Relaxed surfaces of STa4Se (P4mm)

Miller indices refer to the conventional cell with roughly a = 3.3 Å, c = 9.4 Å. A slab's termination, or an adsorbate's site, needn't be the most stable one. Unless it was free, the lattice is the bulk crystal's, which may come from another functional.

A (001) slab (2 S, 2 Se and 8 Ta atoms), relaxed in r2SCAN+rVV10 with the first 5 atoms held:
12
Lattice="3.3389 0 0 0 3.3389 0 0 0 31.5611" pbc="T T F"
Ta 0 0 13.268
Se 1.669 1.669 14.493
S 0 0 17.068
Ta 1.669 1.669 18.018
Ta 0 0 19.713
S 0 0 7.421
Ta 1.669 1.669 8.426
Ta 0 0 10.092
Ta 1.669 1.669 11.622
Ta 1.669 1.669 21.247
Ta 0 0 22.867
Se 1.669 1.669 24.117

A (110) slab (5 S, 5 Se and 20 Ta atoms), relaxed in r2SCAN+rVV10:
30
Lattice="4.7219 0 0 0 9.6178 0 0 0 24.3438" pbc="T T F"
Se 0 7.989 7.001
S 2.361 1.557 7.251
Ta 0 5.405 7.546
Ta 2.361 4.025 7.565
Ta 2.361 7.026 7.608
Ta 0 2.339 7.664
S 0 1.202 9.842
Ta 2.361 2.155 9.822
Ta 0 7.184 9.755
Se 2.361 8.472 9.782
Ta 0 3.893 9.872
Ta 2.361 5.501 9.862
S 2.361 1.247 12.172
Ta 0 2.172 12.172
Ta 2.361 3.908 12.172
Ta 0 5.493 12.172
Ta 2.361 7.16 12.172
Se 0 8.342 12.172
S 0 1.202 14.502
Ta 2.361 2.155 14.522
Ta 0 3.893 14.472
Ta 2.361 5.501 14.482
Ta 0 7.184 14.589
Se 2.361 8.472 14.561
Ta 0 2.339 16.68
Ta 2.361 7.026 16.736
Ta 2.361 4.025 16.779
Ta 0 5.405 16.798
S 2.361 1.557 17.093
Se 0 7.989 17.343

A (113) slab (6 S, 6 Se and 24 Ta atoms), relaxed in r2SCAN+rVV10 with the first 16 atoms held:
36
Lattice="4.7219 0 0 2.361 11.9444 0 0 0 28.582" pbc="T T F"
Ta 4.722 3 11.828
Ta 4.722 10.947 11.816
Ta 4.722 0.367 12.821
Ta 2.361 4.322 12.801
S 4.722 8.782 13.153
Se 4.722 5.309 13.528
Ta 2.361 1.6 13.729
Ta 2.361 9.547 13.717
Ta 4.722 2.922 14.702
Ta 4.722 10.912 14.722
S 2.361 7.382 15.054
Se 2.361 3.909 15.429
Ta 4.722 0.2 15.63
Ta 4.722 8.147 15.618
Ta 2.361 1.522 16.603
Ta 2.361 9.511 16.623
S 4.722 1.259 7.449
Ta 2.361 1.706 8.244
Ta 4.722 3.136 9.103
S 4.722 11.412 9.345
Ta 4.722 0.345 9.88
Ta 2.361 4.252 9.909
Ta 2.361 1.682 10.925
Ta 4.722 5.528 10.925
Se 2.361 6.626 11.062
S 2.361 10.154 11.24
S 4.722 6.106 17.284
Se 4.722 2.452 17.35
Ta 2.361 6.954 17.46
Ta 4.722 10.808 17.543
Ta 4.722 8.257 18.535
Ta 4.722 0.11 18.654
Se 2.361 1.193 19.297
Ta 2.361 9.343 19.377
Ta 4.722 10.692 20.258
Se 2.361 11.13 21.318

A (113) slab (9 S, 9 Se and 36 Ta atoms), relaxed in r2SCAN+rVV10 with the first 18 atoms held:
54
Lattice="4.7219 0 0 2.361 11.9444 0 0 0 34.2852" pbc="T T F"
Ta 4.722 2.922 14.702
Ta 4.722 10.912 14.722
S 2.361 7.382 15.054
Se 2.361 3.909 15.429
Ta 4.722 0.2 15.63
Ta 4.722 8.147 15.618
Ta 2.361 1.522 16.603
Ta 2.361 9.511 16.623
S 4.722 5.982 16.955
Se 4.722 2.509 17.33
Ta 2.361 6.747 17.519
Ta 4.722 10.745 17.531
Ta 4.722 0.122 18.504
Ta 4.722 8.111 18.524
S 2.361 4.582 18.856
Se 2.361 1.109 19.231
Ta 4.722 5.347 19.42
Ta 2.361 9.345 19.432
S 4.722 1.272 7.499
Ta 2.361 1.718 8.291
Ta 4.722 3.136 9.167
S 4.722 11.408 9.361
Ta 4.722 0.329 9.924
Ta 2.361 4.259 9.967
Ta 2.361 1.671 10.96
Ta 4.722 5.536 10.97
Se 2.361 6.662 11.049
S 2.361 10.111 11.24
Ta 4.722 10.915 11.819
Ta 4.722 2.969 11.891
Ta 4.722 0.325 12.839
Ta 2.361 4.401 12.777
S 4.722 8.754 13.139
Se 4.722 5.367 13.582
Ta 2.361 1.591 13.745
Ta 2.361 9.547 13.73
Ta 2.361 6.718 20.409
Ta 4.722 10.646 20.431
S 4.722 3.141 20.611
Se 2.361 11.642 21.172
Ta 2.361 3.866 21.254
Ta 4.722 7.955 21.345
Ta 4.722 5.281 22.239
Ta 2.361 9.24 22.373
S 2.361 1.811 22.9
Ta 4.722 2.67 23.019
Se 4.722 10.199 23.1
Ta 2.361 6.554 23.207
Ta 2.361 3.967 24.122
Ta 4.722 7.788 24.322
Ta 4.722 5.043 24.979
Se 2.361 8.847 25.026
Ta 2.361 6.362 25.903
Se 4.722 6.78 26.966

A (111) slab (5 S, 5 Se and 20 Ta atoms), relaxed in r2SCAN+rVV10 with the first 11 atoms held:
30
Lattice="4.7219 0 0 2.361 9.9033 0 0 0 25.7507" pbc="T T F"
Ta 2.361 6.339 11.13
Se 4.722 7.529 11.422
S 4.722 0.126 12.036
Ta 2.361 1.048 12.262
Ta 4.722 2.694 12.666
Ta 2.361 4.181 13.031
Ta 4.722 5.776 13.423
Se 2.361 6.966 13.715
S 4.722 9.466 14.329
Ta 4.722 0.485 14.555
Ta 2.361 2.131 14.959
S 4.722 1.485 7.335
Ta 2.361 2.178 7.912
Ta 4.722 3.834 8.172
Ta 2.361 5.171 8.489
Se 2.361 7.801 8.604
Ta 4.722 6.744 8.934
S 2.361 0.544 9.776
Ta 4.722 1.542 9.956
Ta 2.361 3.185 10.409
Ta 4.722 4.731 10.762
Ta 4.722 3.674 15.315
Ta 2.361 5.278 15.8
Se 4.722 6.549 16.057
Ta 2.361 0.074 16.722
S 2.361 9.157 16.926
Ta 4.722 1.713 17.223
Ta 2.361 3.046 17.56
Ta 4.722 4.639 17.856
Se 2.361 5.446 18.65

A (112) slab (5 S, 5 Se and 20 Ta atoms), relaxed in r2SCAN+rVV10 with the first 12 atoms held:
30
Lattice="4.7219 0 0 0 10.7144 0 0 0 26.4813" pbc="T T F"
Ta 0 3.865 11.41
S 0 9.79 11.689
Ta 2.361 5.339 12.133
Ta 2.361 10.643 12.107
Se 0 6.439 12.673
Ta 0 1.45 12.854
Ta 2.361 2.824 13.529
S 2.361 8.75 13.808
Ta 0 9.602 14.227
Ta 0 4.298 14.253
Se 2.361 5.398 14.793
Ta 2.361 0.409 14.974
S 0 1.407 7.404
Ta 2.361 1.982 8.105
Ta 0 3.543 8.692
Ta 2.361 4.772 9.286
S 2.361 10.693 9.588
Ta 0 0.927 9.976
Se 2.361 7.304 9.989
Ta 0 6.209 10.068
Ta 2.361 2.422 10.753
Ta 0 1.836 15.656
S 0 7.896 16.253
Ta 2.361 8.756 16.262
Ta 2.361 3.277 16.457
Se 0 4.441 16.955
Ta 0 10.225 17.107
Ta 2.361 0.731 17.719
Ta 0 2.214 18.352
Se 2.361 2.838 19.296

A (210) slab (14 S, 14 Se and 56 Ta atoms), relaxed in r2SCAN+rVV10:
84
Lattice="7.466 0 0 0 19.2356 0 0 0 25.3524" pbc="T T F"
Se 0.66 4.058 7.52
Ta 0.588 13.656 7.643
Ta 0.693 16.442 7.713
S 3.054 17.613 8.009
S 3.179 7.907 8.133
Ta 2.947 15.103 8.304
Ta 2.863 2.784 8.397
Ta 2.741 5.537 8.368
Ta 2.893 12.294 8.414
Se 5.275 1.614 8.571
Se 5.292 11.164 8.657
Ta 5.313 13.865 8.942
Ta 5.201 4.239 8.995
Ta 5.262 16.786 9
Ta 5.224 7.148 9.2
S 7.445 8.08 9.637
S 7.44 17.886 9.596
Ta 0.048 2.513 9.749
Ta 0.13 5.545 9.757
Ta 0.053 12.056 9.751
Ta 0.04 15.216 9.861
Se 2.221 1.181 10.323
Se 2.227 10.651 10.364
Ta 2.235 17.013 10.414
Ta 2.222 7.418 10.499
Ta 2.261 13.654 10.547
Ta 2.288 4.065 10.63
Ta 4.51 2.354 11.138
S 4.481 17.988 11.093
S 4.495 8.358 11.24
Ta 4.465 11.938 11.208
Ta 4.497 15.276 11.2
Ta 4.492 5.67 11.269
Se 6.701 1.091 11.866
Se 6.699 10.742 11.94
Ta 6.707 13.64 11.945
Ta 6.729 17.08 11.921
Ta 6.74 4.044 11.957
Ta 6.73 7.433 12.03
S 1.506 17.986 12.62
Ta 1.473 2.261 12.689
Ta 1.487 5.684 12.695
S 1.481 8.368 12.733
Ta 1.513 11.879 12.664
Ta 1.499 15.301 12.657
Ta 3.722 17.051 13.323
Se 3.753 1.124 13.413
Ta 3.745 4.022 13.407
Ta 3.723 7.463 13.432
Ta 3.713 13.662 13.395
Se 3.752 10.709 13.487
Ta 5.987 2.32 14.144
Ta 5.961 15.288 14.083
S 5.957 17.976 14.112
Ta 5.955 5.658 14.152
Ta 5.943 11.972 14.214
S 5.971 8.37 14.259
Ta 0.699 13.683 14.723
Ta 0.726 4.036 14.806
Ta 0.751 7.395 14.939
Ta 0.764 17.036 14.854
Se 0.759 1.033 14.989
Se 0.765 10.799 15.029
Ta 2.946 5.598 15.491
Ta 2.934 2.438 15.601
Ta 2.939 12.131 15.603
Ta 2.856 15.163 15.595
S 3.007 17.698 15.716
S 3.013 8.268 15.757
Ta 5.228 16.766 16.152
Ta 5.139 4.247 16.41
Ta 5.191 7.168 16.353
Ta 5.251 13.856 16.357
Se 5.16 1.546 16.695
Se 5.178 11.232 16.781
Ta 0.093 2.676 16.939
Ta 0.04 5.485 17.049
Ta 0.124 12.402 16.955
Ta 0.245 15.155 16.984
S 7.273 17.525 17.22
S 7.398 7.995 17.343
Ta 2.294 6.824 17.639
Ta 2.398 4.038 17.71
Se 2.326 13.675 17.833
